Relaxed structures from a DFT study of an adlayer of atomic C on N-terminated ε-TaN(10-11)

They can include metastable forms and reference structures, such as a clean host or a free molecule. Learned potentials proposed many of the starting structures, and made any amorphous part.

A slab (CN48Ta48), relaxed in rev-vdW-DF2 with the first 56 atoms held:
97
Lattice="10.7408 0 0 0 10.4199 0 0 0 25" pbc="T T F"
N 3.712 1.023 6
N 9.083 3.628 6
N 3.712 6.233 6
N 9.083 8.838 6
Ta 5.541 0 6.553
Ta 0.17 2.605 6.553
Ta 5.541 5.21 6.553
Ta 0.17 7.815 6.553
Ta 2.224 0 6.961
N 7.594 0.559 6.961
Ta 7.594 2.605 6.961
N 2.224 3.164 6.961
Ta 2.224 5.21 6.961
N 7.594 5.769 6.961
Ta 7.594 7.815 6.961
N 2.224 8.374 6.961
Ta 9.648 0 7.369
Ta 4.277 2.605 7.369
Ta 9.648 5.21 7.369
Ta 4.277 7.815 7.369
N 0.735 1.023 7.922
N 6.106 3.628 7.922
N 0.735 6.233 7.922
N 6.106 8.838 7.922
N 5.292 1.023 8.447
N 10.662 3.628 8.447
N 5.292 6.233 8.447
N 10.662 8.838 8.447
Ta 7.12 0 9
Ta 1.75 2.605 9
Ta 7.12 5.21 9
Ta 1.75 7.815 9
Ta 3.803 0 9.408
N 9.174 0.559 9.408
Ta 9.174 2.605 9.408
N 3.803 3.164 9.408
Ta 3.803 5.21 9.408
N 9.174 5.769 9.408
Ta 9.174 7.815 9.408
N 3.803 8.374 9.408
Ta 0.486 0 9.816
Ta 5.857 2.605 9.816
Ta 0.486 5.21 9.816
Ta 5.857 7.815 9.816
N 2.315 1.023 10.369
N 7.685 3.628 10.369
N 2.315 6.233 10.369
N 7.685 8.838 10.369
N 6.872 1.023 10.894
N 1.501 3.628 10.894
N 6.872 6.233 10.894
N 1.501 8.838 10.894
Ta 8.7 0 11.447
Ta 3.33 2.605 11.447
Ta 8.7 5.21 11.447
Ta 3.33 7.815 11.447
Ta 5.388 5.204 11.846
Ta 5.374 10.414 11.847
N 0.011 0.543 11.851
Ta 0.016 2.592 11.86
N 5.381 3.161 11.863
N 0.009 5.762 11.857
Ta 0.021 7.803 11.857
N 5.376 8.369 11.855
Ta 7.416 2.619 12.279
Ta 2.063 5.21 12.261
Ta 7.43 7.817 12.271
Ta 2.081 10.409 12.253
N 3.9 1.027 12.8
N 9.258 3.643 12.796
N 3.902 6.23 12.79
N 9.279 8.842 12.811
N 3.033 3.616 13.322
N 8.415 6.227 13.319
N 3.05 8.813 13.336
N 8.446 1 13.414
Ta 4.955 2.638 13.941
Ta 10.341 5.248 13.937
Ta 4.964 7.841 13.935
Ta 10.409 10.385 13.911
N 1.631 0.585 14.321
Ta 1.498 2.62 14.259
N 6.961 3.23 14.308
Ta 6.857 5.238 14.271
N 1.633 5.789 14.319
Ta 1.508 7.794 14.26
N 7.005 8.394 14.344
Ta 6.775 10.4 14.342
Ta 3.702 0.038 14.606
Ta 9.03 2.724 14.637
Ta 3.717 5.25 14.598
Ta 9.105 7.802 14.601
C 8.688 0.651 14.971
N 5.307 1.011 15.197
N 0.012 3.581 15.163
N 5.357 6.195 15.166
N 0.009 8.752 15.157

A slab (CN48Ta48), relaxed in rev-vdW-DF2 with the first 56 atoms held:
97
Lattice="10.7408 0 0 0 10.4199 0 0 0 25" pbc="T T F"
N 3.712 1.023 6
N 9.083 3.628 6
N 3.712 6.233 6
N 9.083 8.838 6
Ta 5.541 0 6.553
Ta 0.17 2.605 6.553
Ta 5.541 5.21 6.553
Ta 0.17 7.815 6.553
Ta 2.224 0 6.961
N 7.594 0.559 6.961
Ta 7.594 2.605 6.961
N 2.224 3.164 6.961
Ta 2.224 5.21 6.961
N 7.594 5.769 6.961
Ta 7.594 7.815 6.961
N 2.224 8.374 6.961
Ta 9.648 0 7.369
Ta 4.277 2.605 7.369
Ta 9.648 5.21 7.369
Ta 4.277 7.815 7.369
N 0.735 1.023 7.922
N 6.106 3.628 7.922
N 0.735 6.233 7.922
N 6.106 8.838 7.922
N 5.292 1.023 8.447
N 10.662 3.628 8.447
N 5.292 6.233 8.447
N 10.662 8.838 8.447
Ta 7.12 0 9
Ta 1.75 2.605 9
Ta 7.12 5.21 9
Ta 1.75 7.815 9
Ta 3.803 0 9.408
N 9.174 0.559 9.408
Ta 9.174 2.605 9.408
N 3.803 3.164 9.408
Ta 3.803 5.21 9.408
N 9.174 5.769 9.408
Ta 9.174 7.815 9.408
N 3.803 8.374 9.408
Ta 0.486 0 9.816
Ta 5.857 2.605 9.816
Ta 0.486 5.21 9.816
Ta 5.857 7.815 9.816
N 2.315 1.023 10.369
N 7.685 3.628 10.369
N 2.315 6.233 10.369
N 7.685 8.838 10.369
N 6.872 1.023 10.894
N 1.501 3.628 10.894
N 6.872 6.233 10.894
N 1.501 8.838 10.894
Ta 8.7 0 11.447
Ta 3.33 2.605 11.447
Ta 8.7 5.21 11.447
Ta 3.33 7.815 11.447
N 0.011 0.544 11.863
Ta 0.025 2.586 11.857
N 5.386 3.168 11.866
Ta 5.385 5.204 11.852
N 0.006 5.756 11.875
Ta 0.014 7.8 11.86
N 5.378 8.372 11.852
Ta 5.387 10.415 11.85
Ta 7.441 7.838 12.248
Ta 7.441 2.608 12.279
Ta 2.06 5.203 12.276
Ta 2.065 10.412 12.263
N 3.901 1.025 12.798
N 9.287 3.619 12.828
N 3.908 6.229 12.807
N 9.263 8.839 12.802
N 8.394 6.249 13.207
N 8.425 0.998 13.343
N 3.048 3.604 13.342
N 3.046 8.814 13.335
Ta 4.988 2.648 13.939
Ta 4.992 7.821 13.94
Ta 10.348 10.382 13.938
Ta 10.3 5.195 13.984
Ta 6.844 0.006 14.26
N 1.628 0.55 14.319
Ta 1.503 2.566 14.254
N 1.602 5.795 14.328
Ta 1.485 7.815 14.264
N 6.997 8.418 14.322
N 7.039 3.207 14.361
Ta 7.016 5.262 14.434
Ta 3.727 0.031 14.59
Ta 9.083 2.583 14.628
Ta 3.747 5.251 14.613
Ta 8.987 7.704 14.69
N 0.021 3.507 15.142
N 5.365 0.984 15.16
N 5.374 6.202 15.174
N 10.713 8.719 15.15
C 8.782 5.808 15.515

A slab (C4N48Ta48), relaxed in rev-vdW-DF2 with the first 56 atoms held:
100
Lattice="10.7408 0 0 0 10.4199 0 0 0 25" pbc="T T F"
N 3.712 1.023 6
N 9.083 3.628 6
N 3.712 6.233 6
N 9.083 8.838 6
Ta 5.541 0 6.553
Ta 0.17 2.605 6.553
Ta 5.541 5.21 6.553
Ta 0.17 7.815 6.553
Ta 2.224 0 6.961
N 7.594 0.559 6.961
Ta 7.594 2.605 6.961
N 2.224 3.164 6.961
Ta 2.224 5.21 6.961
N 7.594 5.769 6.961
Ta 7.594 7.815 6.961
N 2.224 8.374 6.961
Ta 9.648 0 7.369
Ta 4.277 2.605 7.369
Ta 9.648 5.21 7.369
Ta 4.277 7.815 7.369
N 0.735 1.023 7.922
N 6.106 3.628 7.922
N 0.735 6.233 7.922
N 6.106 8.838 7.922
N 5.292 1.023 8.447
N 10.662 3.628 8.447
N 5.292 6.233 8.447
N 10.662 8.838 8.447
Ta 7.12 0 9
Ta 1.75 2.605 9
Ta 7.12 5.21 9
Ta 1.75 7.815 9
Ta 3.803 0 9.408
N 9.174 0.559 9.408
Ta 9.174 2.605 9.408
N 3.803 3.164 9.408
Ta 3.803 5.21 9.408
N 9.174 5.769 9.408
Ta 9.174 7.815 9.408
N 3.803 8.374 9.408
Ta 0.486 0 9.816
Ta 5.857 2.605 9.816
Ta 0.486 5.21 9.816
Ta 5.857 7.815 9.816
N 2.315 1.023 10.369
N 7.685 3.628 10.369
N 2.315 6.233 10.369
N 7.685 8.838 10.369
N 6.872 1.023 10.894
N 1.501 3.628 10.894
N 6.872 6.233 10.894
N 1.501 8.838 10.894
Ta 8.7 0 11.447
Ta 3.33 2.605 11.447
Ta 8.7 5.21 11.447
Ta 3.33 7.815 11.447
N 0.007 0.557 11.859
Ta 10.738 2.602 11.85
N 5.377 3.146 11.859
Ta 5.373 5.202 11.861
N 0.018 5.756 11.877
Ta 0.011 7.809 11.862
N 5.39 8.377 11.881
Ta 5.378 10.417 11.855
Ta 2.062 0.018 12.247
Ta 7.444 2.615 12.242
Ta 2.068 5.222 12.272
Ta 7.428 7.831 12.283
N 3.897 1.022 12.819
N 9.262 3.636 12.82
N 3.901 6.252 12.826
N 9.276 8.847 12.823
N 8.403 1.038 13.194
N 3.023 8.859 13.192
N 3.075 3.608 13.422
N 8.44 6.222 13.423
Ta 5.005 2.493 13.937
Ta 10.365 5.12 13.936
Ta 4.95 7.825 13.96
Ta 10.329 10.404 13.956
N 1.602 0.563 14.327
Ta 1.416 2.575 14.317
N 6.982 3.131 14.339
Ta 6.81 5.165 14.309
N 1.602 5.806 14.318
N 6.969 8.44 14.323
Ta 6.962 0.055 14.374
Ta 1.609 7.869 14.37
Ta 8.977 2.4 14.717
Ta 3.63 5.296 14.686
Ta 9.011 7.92 14.691
Ta 3.623 10.244 14.709
C 3.312 3.25 14.998
C 8.689 5.876 15.011
N 5.311 0.869 15.178
N 10.65 3.472 15.198
N 5.361 6.143 15.182
N 0.016 8.758 15.169
C 8.73 0.503 15.508
C 3.379 8.335 15.503

A slab (C4N48Ta48), relaxed in rev-vdW-DF2 with the first 56 atoms held:
100
Lattice="10.7408 0 0 0 10.4199 0 0 0 25" pbc="T T F"
N 3.712 1.023 6
N 9.083 3.628 6
N 3.712 6.233 6
N 9.083 8.838 6
Ta 5.541 0 6.553
Ta 0.17 2.605 6.553
Ta 5.541 5.21 6.553
Ta 0.17 7.815 6.553
Ta 2.224 0 6.961
N 7.594 0.559 6.961
Ta 7.594 2.605 6.961
N 2.224 3.164 6.961
Ta 2.224 5.21 6.961
N 7.594 5.769 6.961
Ta 7.594 7.815 6.961
N 2.224 8.374 6.961
Ta 9.648 0 7.369
Ta 4.277 2.605 7.369
Ta 9.648 5.21 7.369
Ta 4.277 7.815 7.369
N 0.735 1.023 7.922
N 6.106 3.628 7.922
N 0.735 6.233 7.922
N 6.106 8.838 7.922
N 5.292 1.023 8.447
N 10.662 3.628 8.447
N 5.292 6.233 8.447
N 10.662 8.838 8.447
Ta 7.12 0 9
Ta 1.75 2.605 9
Ta 7.12 5.21 9
Ta 1.75 7.815 9
Ta 3.803 0 9.408
N 9.174 0.559 9.408
Ta 9.174 2.605 9.408
N 3.803 3.164 9.408
Ta 3.803 5.21 9.408
N 9.174 5.769 9.408
Ta 9.174 7.815 9.408
N 3.803 8.374 9.408
Ta 0.486 0 9.816
Ta 5.857 2.605 9.816
Ta 0.486 5.21 9.816
Ta 5.857 7.815 9.816
N 2.315 1.023 10.369
N 7.685 3.628 10.369
N 2.315 6.233 10.369
N 7.685 8.838 10.369
N 6.872 1.023 10.894
N 1.501 3.628 10.894
N 6.872 6.233 10.894
N 1.501 8.838 10.894
Ta 8.7 0 11.447
Ta 3.33 2.605 11.447
Ta 8.7 5.21 11.447
Ta 3.33 7.815 11.447
N 0.009 0.556 11.882
Ta 0.006 2.597 11.863
N 5.38 3.161 11.882
Ta 5.376 5.202 11.863
N 0.009 5.766 11.882
Ta 0.006 7.807 11.863
N 5.38 8.371 11.881
Ta 5.377 10.412 11.863
Ta 2.062 0.017 12.266
Ta 7.432 2.621 12.266
Ta 2.062 5.226 12.266
Ta 7.433 7.832 12.266
N 3.912 1.023 12.83
N 9.282 3.628 12.829
N 3.912 6.233 12.829
N 9.282 8.838 12.829
N 8.409 1.039 13.209
N 3.039 3.644 13.209
N 8.409 6.249 13.208
N 3.038 8.854 13.208
Ta 4.934 2.519 14.01
Ta 10.306 5.124 14.008
Ta 4.935 7.729 14.009
Ta 10.305 10.334 14.009
N 1.62 0.562 14.337
N 6.991 3.167 14.337
N 1.62 5.772 14.337
N 6.99 8.377 14.337
Ta 6.985 0.011 14.365
Ta 1.614 2.616 14.364
Ta 6.985 5.222 14.365
Ta 1.615 7.826 14.365
Ta 8.99 2.454 14.721
Ta 3.621 5.059 14.721
Ta 8.991 7.662 14.722
Ta 3.621 10.267 14.721
N 5.36 0.834 15.147
N 10.73 3.44 15.146
N 5.36 6.045 15.147
N 10.73 8.649 15.146
C 8.796 0.545 15.476
C 3.427 3.15 15.476
C 8.795 5.755 15.477
C 3.425 8.359 15.477

A slab (C4N48Ta48), relaxed in rev-vdW-DF2 with the first 56 atoms held:
100
Lattice="10.7408 0 0 0 10.4199 0 0 0 25" pbc="T T F"
N 3.712 1.023 6
N 9.083 3.628 6
N 3.712 6.233 6
N 9.083 8.838 6
Ta 5.541 0 6.553
Ta 0.17 2.605 6.553
Ta 5.541 5.21 6.553
Ta 0.17 7.815 6.553
Ta 2.224 0 6.961
N 7.594 0.559 6.961
Ta 7.594 2.605 6.961
N 2.224 3.164 6.961
Ta 2.224 5.21 6.961
N 7.594 5.769 6.961
Ta 7.594 7.815 6.961
N 2.224 8.374 6.961
Ta 9.648 0 7.369
Ta 4.277 2.605 7.369
Ta 9.648 5.21 7.369
Ta 4.277 7.815 7.369
N 0.735 1.023 7.922
N 6.106 3.628 7.922
N 0.735 6.233 7.922
N 6.106 8.838 7.922
N 5.292 1.023 8.447
N 10.662 3.628 8.447
N 5.292 6.233 8.447
N 10.662 8.838 8.447
Ta 7.12 0 9
Ta 1.75 2.605 9
Ta 7.12 5.21 9
Ta 1.75 7.815 9
Ta 3.803 0 9.408
N 9.174 0.559 9.408
Ta 9.174 2.605 9.408
N 3.803 3.164 9.408
Ta 3.803 5.21 9.408
N 9.174 5.769 9.408
Ta 9.174 7.815 9.408
N 3.803 8.374 9.408
Ta 0.486 0 9.816
Ta 5.857 2.605 9.816
Ta 0.486 5.21 9.816
Ta 5.857 7.815 9.816
N 2.315 1.023 10.369
N 7.685 3.628 10.369
N 2.315 6.233 10.369
N 7.685 8.838 10.369
N 6.872 1.023 10.894
N 1.501 3.628 10.894
N 6.872 6.233 10.894
N 1.501 8.838 10.894
Ta 8.7 0 11.447
Ta 3.33 2.605 11.447
Ta 8.7 5.21 11.447
Ta 3.33 7.815 11.447
Ta 10.739 2.595 11.85
Ta 10.739 7.805 11.85
Ta 5.378 0.009 11.863
N 0.008 0.546 11.883
N 5.39 3.169 11.854
Ta 5.378 5.219 11.863
N 0.007 5.756 11.883
N 5.39 8.379 11.854
Ta 7.461 2.622 12.236
Ta 7.461 7.832 12.236
Ta 2.032 0.005 12.292
Ta 2.032 5.215 12.292
N 3.893 1.046 12.826
N 9.272 3.633 12.821
N 3.893 6.256 12.826
N 9.273 8.843 12.821
N 8.406 1.045 13.203
N 8.406 6.255 13.203
N 3.067 3.597 13.405
N 3.067 8.808 13.405
Ta 5.072 2.589 13.902
Ta 5.072 7.799 13.902
Ta 10.25 5.14 14.014
Ta 10.251 10.35 14.014
N 1.552 0.562 14.339
Ta 1.39 2.575 14.315
N 7.024 3.201 14.335
N 1.551 5.772 14.339
Ta 1.39 7.786 14.315
N 7.024 8.41 14.335
Ta 7.001 0.054 14.388
Ta 7.001 5.264 14.388
Ta 3.687 0.07 14.654
Ta 8.951 2.444 14.731
Ta 3.687 5.279 14.654
Ta 8.951 7.654 14.731
C 3.313 3.219 14.945
C 3.313 8.429 14.946
N 5.372 0.953 15.185
N 10.651 3.458 15.199
N 5.372 6.162 15.185
N 10.651 8.668 15.199
C 8.738 0.56 15.522
C 8.738 5.77 15.521

A slab (C5N48Ta48), relaxed in rev-vdW-DF2 with the first 56 atoms held:
101
Lattice="10.7408 0 0 0 10.4199 0 0 0 25" pbc="T T F"
N 3.712 1.023 6
N 9.083 3.628 6
N 3.712 6.233 6
N 9.083 8.838 6
Ta 5.541 0 6.553
Ta 0.17 2.605 6.553
Ta 5.541 5.21 6.553
Ta 0.17 7.815 6.553
Ta 2.224 0 6.961
N 7.594 0.559 6.961
Ta 7.594 2.605 6.961
N 2.224 3.164 6.961
Ta 2.224 5.21 6.961
N 7.594 5.769 6.961
Ta 7.594 7.815 6.961
N 2.224 8.374 6.961
Ta 9.648 0 7.369
Ta 4.277 2.605 7.369
Ta 9.648 5.21 7.369
Ta 4.277 7.815 7.369
N 0.735 1.023 7.922
N 6.106 3.628 7.922
N 0.735 6.233 7.922
N 6.106 8.838 7.922
N 5.292 1.023 8.447
N 10.662 3.628 8.447
N 5.292 6.233 8.447
N 10.662 8.838 8.447
Ta 7.12 0 9
Ta 1.75 2.605 9
Ta 7.12 5.21 9
Ta 1.75 7.815 9
Ta 3.803 0 9.408
N 9.174 0.559 9.408
Ta 9.174 2.605 9.408
N 3.803 3.164 9.408
Ta 3.803 5.21 9.408
N 9.174 5.769 9.408
Ta 9.174 7.815 9.408
N 3.803 8.374 9.408
Ta 0.486 0 9.816
Ta 5.857 2.605 9.816
Ta 0.486 5.21 9.816
Ta 5.857 7.815 9.816
N 2.315 1.023 10.369
N 7.685 3.628 10.369
N 2.315 6.233 10.369
N 7.685 8.838 10.369
N 6.872 1.023 10.894
N 1.501 3.628 10.894
N 6.872 6.233 10.894
N 1.501 8.838 10.894
Ta 8.7 0 11.447
Ta 3.33 2.605 11.447
Ta 8.7 5.21 11.447
Ta 3.33 7.815 11.447
Ta 10.732 2.604 11.844
Ta 5.376 -0.001 11.855
N 0.006 0.56 11.852
N 5.376 3.149 11.862
Ta 5.377 5.199 11.869
N 0.02 5.754 11.878
Ta 0.015 7.804 11.863
N 5.393 8.377 11.871
Ta 2.06 0.02 12.243
Ta 7.448 2.614 12.239
Ta 2.072 5.229 12.276
Ta 7.43 7.839 12.284
N 3.897 1.025 12.822
N 9.256 3.635 12.817
N 3.894 6.258 12.837
N 9.281 8.847 12.82
N 8.409 1.034 13.188
N 3.023 8.866 13.188
N 3.074 3.612 13.413
N 8.448 6.234 13.425
Ta 10.358 5.12 13.937
Ta 10.335 10.397 13.949
Ta 5.008 2.499 13.958
Ta 4.93 7.846 13.966
N 1.596 0.567 14.317
Ta 1.398 2.579 14.299
N 7.004 3.068 14.336
N 1.587 5.775 14.346
N 6.978 8.466 14.308
Ta 6.963 0.068 14.373
Ta 6.862 5.093 14.365
Ta 1.613 7.856 14.367
Ta 8.977 2.376 14.722
Ta 3.611 5.285 14.722
Ta 9.007 7.933 14.689
Ta 3.611 10.261 14.709
C 3.28 3.214 14.957
C 8.688 5.887 15.016
N 5.303 0.864 15.179
N 10.637 3.466 15.194
N 0.026 8.749 15.158
N 5.408 6.358 15.276
C 8.749 0.466 15.499
C 3.376 8.35 15.505
C 5.415 5.225 15.969

A slab (C5N48Ta48), relaxed in rev-vdW-DF2 with the first 56 atoms held:
101
Lattice="10.7408 0 0 0 10.4199 0 0 0 25" pbc="T T F"
N 3.712 1.023 6
N 9.083 3.628 6
N 3.712 6.233 6
N 9.083 8.838 6
Ta 5.541 0 6.553
Ta 0.17 2.605 6.553
Ta 5.541 5.21 6.553
Ta 0.17 7.815 6.553
Ta 2.224 0 6.961
N 7.594 0.559 6.961
Ta 7.594 2.605 6.961
N 2.224 3.164 6.961
Ta 2.224 5.21 6.961
N 7.594 5.769 6.961
Ta 7.594 7.815 6.961
N 2.224 8.374 6.961
Ta 9.648 0 7.369
Ta 4.277 2.605 7.369
Ta 9.648 5.21 7.369
Ta 4.277 7.815 7.369
N 0.735 1.023 7.922
N 6.106 3.628 7.922
N 0.735 6.233 7.922
N 6.106 8.838 7.922
N 5.292 1.023 8.447
N 10.662 3.628 8.447
N 5.292 6.233 8.447
N 10.662 8.838 8.447
Ta 7.12 0 9
Ta 1.75 2.605 9
Ta 7.12 5.21 9
Ta 1.75 7.815 9
Ta 3.803 0 9.408
N 9.174 0.559 9.408
Ta 9.174 2.605 9.408
N 3.803 3.164 9.408
Ta 3.803 5.21 9.408
N 9.174 5.769 9.408
Ta 9.174 7.815 9.408
N 3.803 8.374 9.408
Ta 0.486 0 9.816
Ta 5.857 2.605 9.816
Ta 0.486 5.21 9.816
Ta 5.857 7.815 9.816
N 2.315 1.023 10.369
N 7.685 3.628 10.369
N 2.315 6.233 10.369
N 7.685 8.838 10.369
N 6.872 1.023 10.894
N 1.501 3.628 10.894
N 6.872 6.233 10.894
N 1.501 8.838 10.894
Ta 8.7 0 11.447
Ta 3.33 2.605 11.447
Ta 8.7 5.21 11.447
Ta 3.33 7.815 11.447
Ta 0.006 7.814 11.848
Ta 5.37 10.418 11.828
N 0.017 0.553 11.851
Ta 10.736 2.6 11.866
N 5.38 3.149 11.859
Ta 5.371 5.197 11.857
N 0.013 5.771 11.88
N 5.386 8.375 11.859
Ta 2.09 0.026 12.23
Ta 7.443 2.624 12.253
Ta 2.056 5.217 12.277
Ta 7.441 7.825 12.292
N 3.906 1.029 12.803
N 9.243 3.63 12.842
N 3.889 6.238 12.816
N 9.281 8.84 12.876
N 8.413 1.028 13.215
N 3.054 8.869 13.176
N 3.081 3.613 13.423
N 8.397 6.226 13.38
Ta 10.418 0 13.941
Ta 4.995 2.509 13.94
Ta 4.931 7.806 13.938
Ta 10.313 5.121 13.96
Ta 6.848 0.036 14.282
N 1.671 0.529 14.3
Ta 6.847 5.164 14.304
N 1.586 5.803 14.313
N 6.867 8.428 14.273
Ta 1.444 2.524 14.392
N 6.958 3.116 14.362
Ta 1.666 7.855 14.353
Ta 8.995 2.323 14.705
Ta 3.626 5.288 14.678
Ta 3.625 10.235 14.711
C 8.703 6.086 14.908
Ta 8.889 8.357 14.897
C 3.306 3.247 15.015
N 0.107 8.705 15.139
N 5.279 0.878 15.186
N 5.369 6.133 15.151
N 10.588 3.651 15.317
C 8.679 10.409 15.355
C 3.397 8.319 15.503
C 10.72 2.472 15.983

A slab (C5N48Ta48), relaxed in rev-vdW-DF2 with the first 56 atoms held:
101
Lattice="10.7408 0 0 0 10.4199 0 0 0 25" pbc="T T F"
N 3.712 1.023 6
N 9.083 3.628 6
N 3.712 6.233 6
N 9.083 8.838 6
Ta 5.541 0 6.553
Ta 0.17 2.605 6.553
Ta 5.541 5.21 6.553
Ta 0.17 7.815 6.553
Ta 2.224 0 6.961
N 7.594 0.559 6.961
Ta 7.594 2.605 6.961
N 2.224 3.164 6.961
Ta 2.224 5.21 6.961
N 7.594 5.769 6.961
Ta 7.594 7.815 6.961
N 2.224 8.374 6.961
Ta 9.648 0 7.369
Ta 4.277 2.605 7.369
Ta 9.648 5.21 7.369
Ta 4.277 7.815 7.369
N 0.735 1.023 7.922
N 6.106 3.628 7.922
N 0.735 6.233 7.922
N 6.106 8.838 7.922
N 5.292 1.023 8.447
N 10.662 3.628 8.447
N 5.292 6.233 8.447
N 10.662 8.838 8.447
Ta 7.12 0 9
Ta 1.75 2.605 9
Ta 7.12 5.21 9
Ta 1.75 7.815 9
Ta 3.803 0 9.408
N 9.174 0.559 9.408
Ta 9.174 2.605 9.408
N 3.803 3.164 9.408
Ta 3.803 5.21 9.408
N 9.174 5.769 9.408
Ta 9.174 7.815 9.408
N 3.803 8.374 9.408
Ta 0.486 0 9.816
Ta 5.857 2.605 9.816
Ta 0.486 5.21 9.816
Ta 5.857 7.815 9.816
N 2.315 1.023 10.369
N 7.685 3.628 10.369
N 2.315 6.233 10.369
N 7.685 8.838 10.369
N 6.872 1.023 10.894
N 1.501 3.628 10.894
N 6.872 6.233 10.894
N 1.501 8.838 10.894
Ta 8.7 0 11.447
Ta 3.33 2.605 11.447
Ta 8.7 5.21 11.447
Ta 3.33 7.815 11.447
N 5.389 3.165 11.849
Ta 10.733 7.811 11.837
N 5.384 8.37 11.85
Ta 5.367 0.006 11.87
N 0.017 0.535 11.867
Ta 0.006 2.59 11.855
Ta 5.379 5.214 11.856
N 0.011 5.764 11.862
Ta 7.46 7.829 12.229
Ta 2.067 0.011 12.277
Ta 7.444 2.617 12.26
Ta 2.045 5.224 12.273
N 3.867 1.055 12.814
N 9.274 3.642 12.813
N 3.898 6.253 12.809
N 9.26 8.843 12.807
N 8.408 6.248 13.189
N 8.452 1.019 13.423
N 3.058 3.619 13.407
N 3.068 8.788 13.385
Ta 5.027 2.57 13.911
Ta 10.308 5.202 13.949
Ta 5.073 7.791 13.924
Ta 10.342 10.325 13.938
Ta 1.421 2.558 14.307
N 6.994 3.247 14.294
N 1.561 5.809 14.308
Ta 1.362 7.815 14.288
N 7.034 8.33 14.321
N 1.565 0.523 14.354
Ta 6.983 5.282 14.377
Ta 6.82 10.348 14.394
Ta 8.982 2.705 14.681
Ta 3.656 5.326 14.652
Ta 8.967 7.601 14.721
Ta 3.689 10.395 14.691
C 3.28 8.316 14.926
C 8.673 0.669 15.029
C 3.304 3.284 14.968
N 10.723 3.536 15.181
N 5.361 6.164 15.194
N 10.612 8.686 15.208
N 5.348 1.154 15.309
C 8.728 5.693 15.514
C 5.362 10.397 16.019

A slab (C6N48Ta48), relaxed in rev-vdW-DF2 with the first 56 atoms held:
102
Lattice="10.7408 0 0 0 10.4199 0 0 0 25" pbc="T T F"
N 3.712 1.023 6
N 9.083 3.628 6
N 3.712 6.233 6
N 9.083 8.838 6
Ta 5.541 0 6.553
Ta 0.17 2.605 6.553
Ta 5.541 5.21 6.553
Ta 0.17 7.815 6.553
Ta 2.224 0 6.961
N 7.594 0.559 6.961
Ta 7.594 2.605 6.961
N 2.224 3.164 6.961
Ta 2.224 5.21 6.961
N 7.594 5.769 6.961
Ta 7.594 7.815 6.961
N 2.224 8.374 6.961
Ta 9.648 0 7.369
Ta 4.277 2.605 7.369
Ta 9.648 5.21 7.369
Ta 4.277 7.815 7.369
N 0.735 1.023 7.922
N 6.106 3.628 7.922
N 0.735 6.233 7.922
N 6.106 8.838 7.922
N 5.292 1.023 8.447
N 10.662 3.628 8.447
N 5.292 6.233 8.447
N 10.662 8.838 8.447
Ta 7.12 0 9
Ta 1.75 2.605 9
Ta 7.12 5.21 9
Ta 1.75 7.815 9
Ta 3.803 0 9.408
N 9.174 0.559 9.408
Ta 9.174 2.605 9.408
N 3.803 3.164 9.408
Ta 3.803 5.21 9.408
N 9.174 5.769 9.408
Ta 9.174 7.815 9.408
N 3.803 8.374 9.408
Ta 0.486 0 9.816
Ta 5.857 2.605 9.816
Ta 0.486 5.21 9.816
Ta 5.857 7.815 9.816
N 2.315 1.023 10.369
N 7.685 3.628 10.369
N 2.315 6.233 10.369
N 7.685 8.838 10.369
N 6.872 1.023 10.894
N 1.501 3.628 10.894
N 6.872 6.233 10.894
N 1.501 8.838 10.894
Ta 8.7 0 11.447
Ta 3.33 2.605 11.447
Ta 8.7 5.21 11.447
Ta 3.33 7.815 11.447
Ta 5.361 5.209 11.837
N 0.013 5.768 11.842
N 0.02 0.555 11.854
Ta 0.012 2.604 11.858
N 5.383 3.16 11.853
Ta 10.734 7.821 11.863
N 5.386 8.353 11.868
Ta 5.38 10.4 11.863
Ta 2.089 5.227 12.225
Ta 2.078 0.021 12.266
Ta 7.416 2.626 12.274
Ta 7.441 7.822 12.272
N 3.9 1.043 12.827
N 9.274 3.647 12.802
N 3.89 6.244 12.811
N 9.234 8.864 12.817
N 3.038 3.652 13.186
N 8.43 1.027 13.41
N 8.45 6.17 13.381
N 3.082 8.841 13.416
Ta 10.449 5.178 13.914
Ta 10.389 10.388 13.919
Ta 4.92 2.624 13.955
Ta 4.975 7.732 13.957
N 1.612 0.619 14.322
N 6.94 3.235 14.294
Ta 6.728 5.229 14.287
N 1.658 5.729 14.314
N 6.965 8.28 14.346
Ta 1.617 2.669 14.377
Ta 1.433 7.743 14.376
Ta 6.837 10.302 14.367
Ta 9.024 2.732 14.648
Ta 3.598 0.093 14.716
Ta 3.584 5.014 14.725
Ta 9.055 7.766 14.689
C 8.657 5.687 14.92
C 8.667 0.692 14.972
C 3.269 8.456 14.985
N 10.74 3.555 15.186
N 5.231 6.085 15.214
N 5.398 1.154 15.279
N 10.702 8.96 15.309
C 3.356 3.107 15.519
C 5.403 0.029 15.98
C 10.738 7.783 16.009
